Relaxed structures: Ti2W2C3

Films of Ti2W2C3 were cut with (001), (010) or (110) faces. Each has the bulk's composition, and bare surfaces. Indices refer to the conventional cell of the ordered crystal (C2/m). The in-plane lattice was held at the bulk's, and all atoms relaxed.

The (010) surface of Ti2W2C3 (C2/m), 7.6 Å film, relaxed in r2SCAN:
35
Lattice="5.2496 -0.0106 0 -1.9289 9.8729 0 0 0 19.0422" pbc="T T F"
C -0.964 4.936 6.383
C 0.962 2.38 6.475
C 2.359 7.483 6.475
Ti 4.442 1.311 6.584
Ti -1.122 8.551 6.584
W 2.614 3.794 6.692
W 0.706 6.069 6.692
C 0 0 7.925
W 1.708 1.264 7.926
W 1.613 8.598 7.926
C 3.531 2.452 7.966
Ti 0.014 3.755 7.981
Ti 3.307 6.107 7.981
C -0.211 7.41 7.966
Ti 4.468 1.257 9.521
C 0.905 2.416 9.521
W 2.683 3.609 9.521
C -0.964 4.936 9.521
W 0.637 6.253 9.521
C 2.416 7.446 9.521
Ti -1.148 8.605 9.521
C 0 0 11.117
W 1.708 1.264 11.116
C 3.531 2.452 11.076
Ti 0.014 3.755 11.061
Ti 3.307 6.107 11.061
C -0.211 7.41 11.076
W 1.613 8.598 11.116
W 2.614 3.794 12.35
W 0.706 6.069 12.35
Ti 4.442 1.311 12.458
Ti -1.122 8.551 12.458
C 0.962 2.38 12.567
C 2.359 7.483 12.567
C -0.964 4.936 12.659

The (010) surface of Ti2W2C3 (C2/m), 7.6 Å film, relaxed in PBEsol:
35
Lattice="5.2223 -0.0001 0 -1.8993 9.8023 0 0 0 19.0422" pbc="T T F"
C -0.95 4.901 6.403
C 0.95 2.38 6.488
C 2.373 7.422 6.488
Ti 4.421 1.304 6.596
Ti -1.098 8.498 6.596
W 2.588 3.776 6.707
W 0.735 6.026 6.707
C 0 0 7.944
W 1.699 1.261 7.951
C 3.508 2.442 7.978
Ti -0.001 3.717 7.994
Ti 3.324 6.086 7.994
C -0.185 7.36 7.978
W 1.624 8.541 7.951
Ti 4.431 1.248 9.521
C 0.885 2.413 9.521
W 2.659 3.601 9.521
C -0.95 4.901 9.521
W 0.664 6.202 9.521
C 2.438 7.389 9.521
Ti -1.108 8.554 9.521
Ti -0.001 3.717 11.048
Ti 3.324 6.086 11.048
C 0 0 11.098
W 1.699 1.261 11.091
C 3.508 2.442 11.065
C -0.185 7.36 11.065
W 1.624 8.541 11.091
W 2.588 3.776 12.336
W 0.735 6.026 12.336
Ti 4.421 1.304 12.447
Ti -1.098 8.498 12.447
C 0.95 2.38 12.554
C -0.95 4.901 12.639
C 2.373 7.422 12.554

The (110) surface of Ti2W2C3 (C2/m), 8.7 Å film, relaxed in r2SCAN:
21
Lattice="5.2496 -0.0101 0 -0.9645 5.1649 0 0 0 20.9333" pbc="T T F"
Ti 4.419 0.696 6.62
C 0.909 1.793 6.801
W 2.437 3.122 7.429
C 4.222 4.264 7.473
W 1.651 0.285 7.946
C 3.447 1.459 8.249
Ti -0.092 2.676 8.593
Ti 3.387 5.009 9.428
C 0.841 0.979 9.731
W 2.618 2.172 10.025
C 4.289 3.363 10.467
W 0.709 4.564 10.908
C 3.451 0.593 11.203
Ti -0.059 1.727 11.505
Ti 3.42 4.06 12.34
C 0.845 0.113 12.684
W 2.641 1.287 12.987
C 4.355 2.462 13.46
W 0.891 3.615 13.504
C 2.418 4.943 14.132
Ti -0.127 0.876 14.313

The (110) surface of Ti2W2C3 (C2/m), 8.7 Å film, relaxed in PBEsol:
21
Lattice="5.2223 -0.0001 0 -0.9496 5.1287 0 0 0 20.9333" pbc="T T F"
Ti 4.397 0.719 6.634
C 0.904 1.801 6.826
W 2.47 3.087 7.412
C 4.229 4.24 7.476
W 1.649 0.289 7.96
C 3.437 1.458 8.277
Ti -0.083 2.654 8.616
Ti 3.381 4.978 9.424
C 0.832 0.981 9.734
W 2.607 2.156 10.048
C 4.273 3.349 10.467
W 0.716 4.542 10.885
C 3.441 0.588 11.199
Ti -0.058 1.719 11.51
Ti 3.406 4.043 12.318
C 0.835 0.111 12.656
W 2.623 1.28 12.974
C 4.316 2.458 13.457
W 0.853 3.611 13.521
C 2.419 4.897 14.107
Ti -0.124 0.85 14.299
